Relaxed crystal structures

Zr5Ga3 (I4/mcm), relaxed in r2SCAN:
{"group": "I4/mcm", "cell": {"a": 10.923, "c": 5.378}, "sites": [["Zr", "4b", 0, 0.5, 0.25], ["Zr", "16k", 0.0801, 0.2179, 0], ["Ga", "4a", 0, 0, 0.25], ["Ga", "8h", 0.162, 0.662, 0]]}
